Relaxed point defects in Nb4N3 (I4/mmm)

Each is one defect in a periodic cell, named by the atoms that it adds and removes. Nearby atoms may have rearranged, and its site needn't be the most stable one. Unless it was free, the lattice is the bulk crystal's, which may come from another functional.

One Nb vacancy (N30Nb39), relaxed in r2SCAN:
69
Lattice="-4.3971 0 8.6096 -8.7942 4.3971 0 -6.5956 -6.5956 -4.3048" pbc="T T T"
Nb -10.993 -4.393 -4.301
Nb -8.754 -4.457 -2.212
N -10.995 -4.39 -2.156
N -6.596 -4.367 -2.151
N -13.174 -2.204 -2.152
N -8.748 -2.233 -2.153
Nb -13.241 -0.071 -2.208
Nb -10.93 -2.186 -2.104
Nb -6.585 -2.138 -2.086
N -11.017 0.014 -2.148
N -13.194 -4.394 0.003
Nb -10.995 -4.393 -0.005
N -8.788 -4.397 -0.004
Nb -6.583 -4.354 -0.02
Nb -13.153 -2.196 -0.019
Nb -8.765 -2.204 0.011
Nb -4.43 -2.189 0.003
N -13.184 0.005 0.005
Nb -10.988 -0.022 -0.001
N -8.797 0.006 -0.01
Nb -6.604 0.005 -0.002
N -4.395 0.006 -0.003
Nb -2.15 0.007 0.046
Nb -8.796 2.252 0.038
Nb -15.395 -2.196 2.029
N -13.191 -2.212 2.142
Nb -10.987 -2.184 2.06
Nb -6.58 -2.163 2.073
N -15.387 0.011 2.145
Nb -10.949 2.269 2.088
Nb -6.644 2.256 2.095
Nb -13.199 -4.397 2.235
N -10.995 -4.396 2.171
Nb -8.789 -4.43 2.221
N -8.784 -2.253 2.169
N -17.588 -2.198 2.167
N -4.376 -2.211 2.151
Nb -8.811 -0.061 2.209
Nb -13.19 -0.023 2.237
N -10.997 0.034 2.152
N -6.637 0.038 2.155
Nb -4.446 -0.005 2.22
N -2.202 0.005 2.153
N -8.796 2.169 2.152
Nb -10.987 -4.45 4.347
Nb -17.633 -2.202 4.346
N -15.391 -2.204 4.285
Nb -13.182 -2.199 4.295
N -10.991 -2.205 4.297
Nb -8.804 -2.203 4.321
N -6.6 -2.206 4.292
Nb -15.38 -0.019 4.306
Nb -10.967 0.001 4.307
Nb -6.62 0.004 4.315
Nb -2.23 0.006 4.279
Nb -13.191 2.211 4.308
N -10.989 2.204 4.301
Nb -8.794 2.159 4.284
Nb -4.394 -0.001 6.311
Nb -13.21 -0.026 6.379
Nb -8.794 -0.014 6.373
N -8.791 -2.234 6.47
Nb -6.598 -2.186 6.504
N -6.591 0.006 6.489
N -11.004 0.055 6.459
N -13.19 2.19 6.479
Nb -10.982 2.233 6.529
N -8.793 2.198 6.451
N -4.396 -0.001 8.517

One N vacancy (N29Nb40), relaxed in r2SCAN:
69
Lattice="-4.3971 0 8.6096 -8.7942 4.3971 0 -6.5956 -6.5956 -4.3048" pbc="T T T"
Nb -8.771 -4.4 -2.2
Nb -13.22 0.002 -2.206
N -11 -4.388 -2.137
N -13.177 -2.213 -2.147
Nb -10.989 -2.2 -2.104
N -8.803 -2.184 -2.147
Nb -6.601 -2.249 -2.096
Nb -15.383 -2.147 -2.098
N -10.987 -0.008 -2.136
Nb -6.594 -4.399 -0.068
Nb -8.788 -6.587 -0.005
N -13.191 -4.392 0.019
Nb -10.987 -4.397 -0.005
N -8.809 -4.395 0.019
Nb -13.194 -2.199 0
Nb -8.792 -2.203 0.001
Nb -4.406 -2.204 -0.009
N -13.176 -0.002 0.006
Nb -10.994 0.004 -0.005
N -8.792 -0.007 0.002
Nb -6.594 -0.004 -0.007
N -4.394 -0.004 0.004
Nb -2.193 0.016 0.012
Nb -8.795 2.193 -0.002
Nb -4.397 2.194 0.009
N -8.795 4.38 -0.007
Nb -15.389 -2.206 2.043
Nb -6.588 -2.2 2.045
Nb -10.996 -2.198 2.079
N -4.388 -2.185 2.145
N -15.394 -0.004 2.135
N -10.996 -0.011 2.146
Nb -10.993 2.177 2.084
N -8.807 2.216 2.132
Nb -6.624 2.187 2.093
N -10.985 -4.39 2.173
N -17.587 -2.189 2.153
N -13.192 -2.2 2.152
N -8.792 -2.21 2.154
Nb -13.199 0.006 2.228
Nb -8.789 -0.016 2.239
N -6.596 -0.007 2.152
Nb -4.404 0.009 2.226
N -2.206 -0.02 2.158
Nb -13.192 -4.404 2.26
Nb -8.78 -4.399 2.251
Nb -17.59 -2.187 4.31
N -15.39 -2.2 4.284
Nb -13.191 -2.201 4.307
N -10.993 -2.185 4.299
Nb -8.795 -2.213 4.31
N -6.597 -2.195 4.288
Nb -15.397 0.001 4.327
Nb -10.983 -0.001 4.302
Nb -6.59 0.01 4.311
Nb -13.193 2.186 4.3
N -10.993 2.206 4.312
Nb -8.798 2.208 4.292
Nb -10.993 -4.396 4.362
Nb -13.161 0.012 6.382
N -10.979 -0.019 6.441
Nb -8.798 0.021 6.39
Nb -4.4 0.011 6.383
N -8.786 -2.179 6.455
Nb -6.588 -2.205 6.52
N -6.603 -0.012 6.464
N -13.193 2.208 6.455
Nb -11.002 2.213 6.548
N -8.793 2.208 6.45
